Relaxed structures: Na2MnNiO4

One point defect at a time was put into Na2MnNiO4: Mn vacancy; Mn-on-Ni antisite. The perfect cell has 32 atoms. Its lattice was held, and the atoms relaxed.

Na2MnNiO4 (P2/m), spin-polarized, relaxed in r2SCAN (VASP):
{"group": "P2/m", "cell": {"a": 5.162, "b": 2.948, "c": 5.508, "beta": 107.91}, "sites": [["Mn", "1g", 0.5, 0, 0.5], ["Na", "1a", 0, 0, 0], ["Na", "1e", 0.5, 0.5, 0], ["Ni", "1f", 0, 0.5, 0.5], ["O", "2m", 0.2557, 0, 0.6992], ["O", "2n", 0.2868, 0.5, 0.3029]]}

Na2MnNiO4 (P2/m), spin-polarized, relaxed in PBEsol (VASP):
{"group": "P2/m", "cell": {"a": 5.137, "b": 2.935, "c": 5.531, "beta": 108.08}, "sites": [["Mn", "1g", 0.5, 0, 0.5], ["Na", "1a", 0, 0, 0], ["Na", "1e", 0.5, 0.5, 0], ["Ni", "1f", 0, 0.5, 0.5], ["O", "2m", 0.2513, 0, 0.6953], ["O", "2n", 0.2859, 0.5, 0.3029]]}

A neutral Mn vacancy in Na2MnNiO4 (P2/m), 32-atom cell, spin-polarized, relaxed in r2SCAN (VASP):
{"group": "C2/m", "cell": {"a": 10.324, "b": 11.792, "c": 6.285, "beta": 123.49}, "sites": [["Mn", "2d", 0, 0.5, 0.5], ["Mn", "4h", 0, 0.2464, 0.5], ["Na", "2a", 0, 0, 0], ["Na", "2b", 0, 0.5, 0], ["Na", "4g", 0, 0.2611, 0], ["Na", "8j", 0.2368, 0.1206, 0.9673], ["Ni", "8j", 0.2486, 0.1234, 0.4881], ["O", "4i", 0.2226, 0.5, 0.7181], ["O", "4i", 0.2472, 0, 0.6744], ["O", "8j", 0.0181, 0.3797, 0.3124], ["O", "8j", 0.0235, 0.1452, 0.2992], ["O", "8j", 0.2252, 0.2559, 0.6972]]}

A neutral Mn vacancy in Na2MnNiO4 (P2/m), 32-atom cell, spin-polarized, relaxed in PBEsol (VASP):
{"group": "C2/m", "cell": {"a": 10.275, "b": 11.741, "c": 6.273, "beta": 123.04}, "sites": [["Mn", "2d", 0, 0.5, 0.5], ["Mn", "4h", 0, 0.246, 0.5], ["Na", "2a", 0, 0, 0], ["Na", "2b", 0, 0.5, 0], ["Na", "4g", 0, 0.2606, 0], ["Na", "8j", 0.2362, 0.1203, 0.9649], ["Ni", "8j", 0.2495, 0.1233, 0.4896], ["O", "4i", 0.2216, 0.5, 0.718], ["O", "4i", 0.2469, 0, 0.6729], ["O", "8j", 0.0191, 0.3797, 0.3139], ["O", "8j", 0.0252, 0.1447, 0.3022], ["O", "8j", 0.2239, 0.2562, 0.6946]]}

A neutral Mn-on-Ni antisite in Na2MnNiO4 (P2/m), 32-atom cell, spin-polarized, relaxed in r2SCAN (VASP):
{"group": "C2/m", "cell": {"a": 10.324, "b": 11.792, "c": 6.285, "beta": 123.49}, "sites": [["Mn", "2d", 0, 0.5, 0.5], ["Mn", "8j", 0.2454, 0.1257, 0.4936], ["Na", "2a", 0, 0, 0], ["Na", "2b", 0, 0.5, 0], ["Na", "4g", 0, 0.2541, 0], ["Na", "8j", 0.2444, 0.126, 0.9902], ["Ni", "2c", 0, 0, 0.5], ["Ni", "4h", 0, 0.2499, 0.5], ["O", "4i", 0.2343, 0.5, 0.7064], ["O", "4i", 0.2407, 0, 0.6951], ["O", "8j", 0.0241, 0.3825, 0.3084], ["O", "8j", 0.0264, 0.1263, 0.2974], ["O", "8j", 0.2427, 0.2516, 0.7041]]}

A neutral Mn-on-Ni antisite in Na2MnNiO4 (P2/m), 32-atom cell, spin-polarized, relaxed in PBEsol (VASP):
{"group": "C2/m", "cell": {"a": 10.275, "b": 11.741, "c": 6.273, "beta": 123.04}, "sites": [["Mn", "2d", 0, 0.5, 0.5], ["Mn", "8j", 0.2498, 0.375, 0.5023], ["Na", "2a", 0, 0, 0], ["Na", "2b", 0, 0.5, 0], ["Na", "4g", 0, 0.2537, 0], ["Na", "8j", 0.2439, 0.1259, 0.9902], ["Ni", "2c", 0, 0, 0.5], ["Ni", "4h", 0, 0.2492, 0.5], ["O", "4i", 0.2287, 0.5, 0.6946], ["O", "4i", 0.242, 0, 0.6955], ["O", "8j", 0.0212, 0.3818, 0.3051], ["O", "8j", 0.0298, 0.1254, 0.3021], ["O", "8j", 0.2408, 0.2486, 0.6969]]}
